Relaxed surfaces of Mn5Ga2Si (I4/mmm)

Miller indices refer to the conventional cell with roughly a = 3.8 Å, c = 14.0 Å. A slab's termination, or an adsorbate's site, needn't be the most stable one. Unless it was free, the lattice is the bulk crystal's, which may come from another functional.

A (114) slab (8 Ga, 20 Mn and 4 Si atoms, net moment 30.6 μB), relaxed in RPBE:
32
Lattice="5.3585 0 0 2.6792 9.0057 0 0 0 20.8391" pbc="T T F"
Ga 2.679 4.585 6.871
Ga 5.358 4.525 6.976
Mn 1.369 2.202 7.076
Mn 3.989 2.202 7.076
Si 5.358 8.988 7.103
Mn 5.358 0.007 7.237
Mn 4.024 6.807 7.276
Mn 6.693 6.807 7.276
Mn 1.347 0.59 9.309
Mn 4.012 0.59 9.309
Ga 2.679 2.939 9.307
Ga 5.358 2.909 9.293
Mn 5.358 7.411 9.327
Mn 4.028 5.189 9.401
Mn 6.689 5.189 9.401
Si 2.679 7.378 9.381
Mn 4.009 8.04 11.438
Mn 6.708 8.04 11.438
Ga 2.679 1.284 11.532
Ga 5.358 1.314 11.546
Mn 1.347 3.633 11.53
Mn 4.012 3.633 11.53
Mn 2.679 5.818 11.512
Si 5.358 5.851 11.458
Mn 5.358 4.216 13.602
Mn 4.014 6.421 13.563
Mn 6.703 6.421 13.563
Si 2.679 4.241 13.737
Mn 1.369 2.021 13.763
Mn 3.989 2.021 13.763
Ga 2.679 8.704 13.863
Ga 5.358 8.644 13.968

A (114) slab with H added as an adsorbate (16 Ga, 1 H, 40 Mn and 8 Si atoms, net moment 60.6 μB), relaxed in RPBE with the first 32 atoms held:
65
Lattice="2.6792 9.0057 0 -10.717 0 0 0 0 20.8391" pbc="T T F"
Ga -8.038 4.585 5.621
Ga -2.679 4.585 5.621
Ga -5.358 4.525 5.726
Ga 0 4.525 5.726
Mn -9.348 2.202 5.826
Mn -6.728 2.202 5.826
Mn -3.989 2.202 5.826
Mn -1.369 2.202 5.826
Si -5.358 8.988 5.853
Si 0 8.988 5.853
Mn -5.358 0.007 5.987
Mn 0 0.007 5.987
Mn -6.693 6.807 6.026
Mn -4.024 6.807 6.026
Mn -1.334 6.807 6.026
Mn 1.334 6.807 6.026
Ga -5.358 2.909 8.043
Ga 0 2.909 8.043
Mn -9.37 0.59 8.059
Mn -6.705 0.59 8.059
Mn -4.012 0.59 8.059
Mn -1.347 0.59 8.059
Ga -8.038 2.939 8.057
Ga -2.679 2.939 8.057
Si -8.038 7.378 8.131
Mn -5.358 7.411 8.077
Si -2.679 7.378 8.131
Mn 0 7.411 8.077
Mn -6.689 5.189 8.151
Mn -4.028 5.189 8.151
Mn -1.33 5.189 8.151
Mn 1.33 5.189 8.151
Si 0.001 5.844 10.209
Si -5.358 5.852 10.211
Mn -6.707 8.037 10.185
Mn -4.009 8.04 10.186
Mn -1.346 8.03 10.192
Mn 1.347 8.028 10.192
Ga -8.036 1.281 10.28
Ga -5.355 1.31 10.294
Ga -2.68 1.29 10.262
Ga -0.001 1.306 10.294
Mn -9.376 3.626 10.284
Mn -6.703 3.631 10.272
Mn -4.012 3.633 10.274
Mn -1.34 3.628 10.285
Mn -8.038 5.821 10.267
Mn -2.676 5.824 10.265
Mn -5.361 4.231 12.342
Mn -6.706 6.428 12.321
Mn -4.011 6.432 12.32
Mn -1.318 6.438 12.333
Mn 1.324 6.436 12.334
Si -8.031 4.246 12.447
Mn 0.004 4.23 12.4
Si -2.684 4.256 12.445
Mn -9.351 2.018 12.512
Mn -6.723 2.024 12.504
Mn -3.994 2.049 12.501
Mn -1.358 2.042 12.504
Ga -8.042 8.705 12.624
Ga -2.672 8.711 12.62
Ga 0.002 8.704 12.613
Ga -5.358 8.649 12.72
H 0.002 5.837 13.408

A (114) slab with H added as an adsorbate (16 Ga, 1 H, 40 Mn and 8 Si atoms, net moment 60.4 μB), relaxed in RPBE with the first 32 atoms held:
65
Lattice="2.6792 9.0057 0 -10.717 0 0 0 0 20.8391" pbc="T T F"
Ga -8.038 4.585 5.621
Ga -2.679 4.585 5.621
Ga -5.358 4.525 5.726
Ga 0 4.525 5.726
Mn -9.348 2.202 5.826
Mn -6.728 2.202 5.826
Mn -3.989 2.202 5.826
Mn -1.369 2.202 5.826
Si -5.358 8.988 5.853
Si 0 8.988 5.853
Mn -5.358 0.007 5.987
Mn 0 0.007 5.987
Mn -6.693 6.807 6.026
Mn -4.024 6.807 6.026
Mn -1.334 6.807 6.026
Mn 1.334 6.807 6.026
Ga -5.358 2.909 8.043
Ga 0 2.909 8.043
Mn -9.37 0.59 8.059
Mn -6.705 0.59 8.059
Mn -4.012 0.59 8.059
Mn -1.347 0.59 8.059
Ga -8.038 2.939 8.057
Ga -2.679 2.939 8.057
Si -8.038 7.378 8.131
Mn -5.358 7.411 8.077
Si -2.679 7.378 8.131
Mn 0 7.411 8.077
Mn -6.689 5.189 8.151
Mn -4.028 5.189 8.151
Mn -1.33 5.189 8.151
Mn 1.33 5.189 8.151
Si -5.361 5.843 10.218
Si 0.004 5.845 10.208
Mn -6.703 8.039 10.185
Mn -4.012 8.032 10.178
Mn -1.347 8.032 10.178
Mn 1.347 8.04 10.185
Ga -8.032 1.281 10.292
Ga -5.358 1.315 10.294
Ga -2.684 1.282 10.29
Ga 0.002 1.311 10.296
Mn -9.371 3.631 10.277
Mn -6.705 3.629 10.277
Mn -4.012 3.63 10.279
Mn -1.343 3.63 10.277
Mn -8.036 5.819 10.263
Mn -2.679 5.813 10.257
Mn 0.003 4.216 12.347
Mn -6.706 6.44 12.323
Mn -4.01 6.423 12.312
Mn -1.339 6.413 12.306
Mn 1.343 6.431 12.317
Mn -5.361 4.239 12.377
Mn -9.349 2.026 12.512
Mn -6.719 2.018 12.518
Mn -3.997 2.017 12.516
Mn -1.365 2.024 12.506
Si -8.042 4.244 12.463
Si -2.673 4.237 12.463
Ga -8.039 8.708 12.618
Ga -2.675 8.679 12.568
Ga -5.348 8.655 12.72
Ga -0.009 8.652 12.72
H -5.358 2.635 13.471

A (114) slab with N added as an adsorbate (16 Ga, 40 Mn, 1 N and 8 Si atoms, net moment 60.7 μB), relaxed in RPBE with the first 32 atoms held:
65
Lattice="2.6792 9.0057 0 -10.717 0 0 0 0 20.8391" pbc="T T F"
Ga -8.038 4.585 5.621
Ga -2.679 4.585 5.621
Ga -5.358 4.525 5.726
Ga 0 4.525 5.726
Mn -9.348 2.202 5.826
Mn -6.728 2.202 5.826
Mn -3.989 2.202 5.826
Mn -1.369 2.202 5.826
Si -5.358 8.988 5.853
Si 0 8.988 5.853
Mn -5.358 0.007 5.987
Mn 0 0.007 5.987
Mn -6.693 6.807 6.026
Mn -4.024 6.807 6.026
Mn -1.334 6.807 6.026
Mn 1.334 6.807 6.026
Ga -5.358 2.909 8.043
Ga 0 2.909 8.043
Mn -9.37 0.59 8.059
Mn -6.705 0.59 8.059
Mn -4.012 0.59 8.059
Mn -1.347 0.59 8.059
Ga -8.038 2.939 8.057
Ga -2.679 2.939 8.057
Si -8.038 7.378 8.131
Mn -5.358 7.411 8.077
Si -2.679 7.378 8.131
Mn 0 7.411 8.077
Mn -6.689 5.189 8.151
Mn -4.028 5.189 8.151
Mn -1.33 5.189 8.151
Mn 1.33 5.189 8.151
Si -5.364 5.834 10.233
Mn -2.676 5.818 10.247
Si 0.006 5.845 10.201
Mn -6.704 8.037 10.184
Mn -4.012 8.027 10.171
Mn -1.345 8.033 10.172
Mn 1.347 8.044 10.187
Ga -8.029 1.276 10.296
Ga -5.358 1.314 10.305
Ga -2.687 1.28 10.296
Ga 0.002 1.309 10.295
Mn -9.37 3.623 10.269
Mn -6.702 3.635 10.293
Mn -4.016 3.638 10.293
Mn -1.342 3.624 10.266
Mn -8.039 5.823 10.257
Mn 0.005 4.21 12.329
Mn -6.705 6.431 12.333
Mn -4.022 6.407 12.311
Mn -1.329 6.411 12.285
Mn 1.346 6.435 12.307
Mn -5.361 4.245 12.403
Si -2.639 4.249 12.417
Si -8.075 4.252 12.42
Mn -9.355 2.013 12.518
Mn -1.358 2.014 12.514
Ga -2.674 8.634 12.545
Mn -6.716 2.031 12.553
Mn -3.997 2.034 12.552
Ga -8.04 8.702 12.619
Ga -5.342 8.66 12.718
Ga -0.014 8.656 12.715
N -5.358 2.822 13.507

A (114) slab with N added as an adsorbate (16 Ga, 40 Mn, 1 N and 8 Si atoms, net moment 59.3 μB), relaxed in RPBE with the first 32 atoms held:
65
Lattice="2.6792 9.0057 0 -10.717 0 0 0 0 20.8391" pbc="T T F"
Ga -8.038 4.585 5.621
Ga -2.679 4.585 5.621
Ga -5.358 4.525 5.726
Ga 0 4.525 5.726
Mn -9.348 2.202 5.826
Mn -6.728 2.202 5.826
Mn -3.989 2.202 5.826
Mn -1.369 2.202 5.826
Si -5.358 8.988 5.853
Si 0 8.988 5.853
Mn -5.358 0.007 5.987
Mn 0 0.007 5.987
Mn -6.693 6.807 6.026
Mn -4.024 6.807 6.026
Mn -1.334 6.807 6.026
Mn 1.334 6.807 6.026
Ga -5.358 2.909 8.043
Ga 0 2.909 8.043
Mn -9.37 0.59 8.059
Mn -6.705 0.59 8.059
Mn -4.012 0.59 8.059
Mn -1.347 0.59 8.059
Ga -8.038 2.939 8.057
Ga -2.679 2.939 8.057
Si -8.038 7.378 8.131
Mn -5.358 7.411 8.077
Si -2.679 7.378 8.131
Mn 0 7.411 8.077
Mn -6.689 5.189 8.151
Mn -4.028 5.189 8.151
Mn -1.33 5.189 8.151
Mn 1.33 5.189 8.151
Ga -2.678 1.297 10.245
Mn -2.687 5.813 10.246
Si -5.359 5.857 10.211
Si 0.002 5.852 10.235
Mn -6.706 8.043 10.183
Mn -4.011 8.044 10.184
Mn -1.351 8.021 10.198
Mn 1.353 8.023 10.198
Ga -8.039 1.286 10.277
Ga -5.356 1.303 10.295
Ga 0 1.311 10.29
Mn -9.382 3.645 10.299
Mn -6.695 3.624 10.263
Mn -4.021 3.625 10.267
Mn -1.332 3.646 10.302
Mn -8.028 5.815 10.251
Mn -5.363 4.243 12.337
Mn -6.724 6.447 12.309
Mn -3.992 6.444 12.305
Si -8.014 4.243 12.41
Si -2.7 4.252 12.411
Mn -1.315 6.44 12.355
Mn 1.319 6.446 12.355
Mn -9.354 2.013 12.512
Mn -6.717 2.024 12.501
Mn -1.356 2.048 12.485
Mn -4.001 2.059 12.481
Mn 0.008 4.195 12.479
Ga -8.046 8.706 12.64
Ga -2.67 8.71 12.64
Ga -0.003 8.76 12.558
Ga -5.354 8.65 12.71
N 0.005 5.799 13.405

A (114) slab (16 Ga, 40 Mn and 8 Si atoms, net moment 61.1 μB), relaxed in RPBE with the first 32 atoms held:
64
Lattice="2.6792 9.0057 0 -10.717 0 0 0 0 20.8391" pbc="T T F"
Ga -8.038 4.585 5.621
Ga -2.679 4.585 5.621
Ga -5.358 4.525 5.726
Ga 0 4.525 5.726
Mn -9.348 2.202 5.826
Mn -6.728 2.202 5.826
Mn -3.989 2.202 5.826
Mn -1.369 2.202 5.826
Si -5.358 8.988 5.853
Si 0 8.988 5.853
Mn -5.358 0.007 5.987
Mn 0 0.007 5.987
Mn -6.693 6.807 6.026
Mn -4.024 6.807 6.026
Mn -1.334 6.807 6.026
Mn 1.334 6.807 6.026
Ga -5.358 2.909 8.043
Ga 0 2.909 8.043
Mn -9.37 0.59 8.059
Mn -6.705 0.59 8.059
Mn -4.012 0.59 8.059
Mn -1.347 0.59 8.059
Ga -8.038 2.939 8.057
Ga -2.679 2.939 8.057
Si -8.038 7.378 8.131
Mn -5.358 7.411 8.077
Si -2.679 7.378 8.131
Mn 0 7.411 8.077
Mn -6.689 5.189 8.151
Mn -4.028 5.189 8.151
Mn -1.33 5.189 8.151
Mn 1.33 5.189 8.151
Si -5.358 5.851 10.208
Si 0.001 5.851 10.208
Mn -6.707 8.04 10.188
Mn -4.009 8.041 10.187
Mn -1.348 8.039 10.187
Mn 1.349 8.041 10.188
Ga -8.037 1.284 10.282
Ga -5.357 1.315 10.296
Ga -2.679 1.285 10.282
Ga 0.001 1.315 10.296
Mn -9.369 3.634 10.281
Mn -6.704 3.634 10.28
Mn -4.011 3.634 10.281
Mn -1.346 3.634 10.28
Mn -8.037 5.819 10.261
Mn -2.678 5.818 10.26
Mn -6.702 6.423 12.311
Mn -4.013 6.422 12.31
Mn -1.343 6.421 12.31
Mn 1.347 6.422 12.312
Mn -5.358 4.218 12.351
Mn 0.001 4.217 12.35
Mn -9.346 2.022 12.513
Mn -6.726 2.022 12.512
Mn -3.987 2.023 12.513
Mn -1.368 2.022 12.511
Si -8.037 4.242 12.486
Si -2.678 4.242 12.487
Ga -8.037 8.704 12.615
Ga -2.678 8.703 12.611
Ga -5.357 8.645 12.72
Ga 0 8.645 12.718
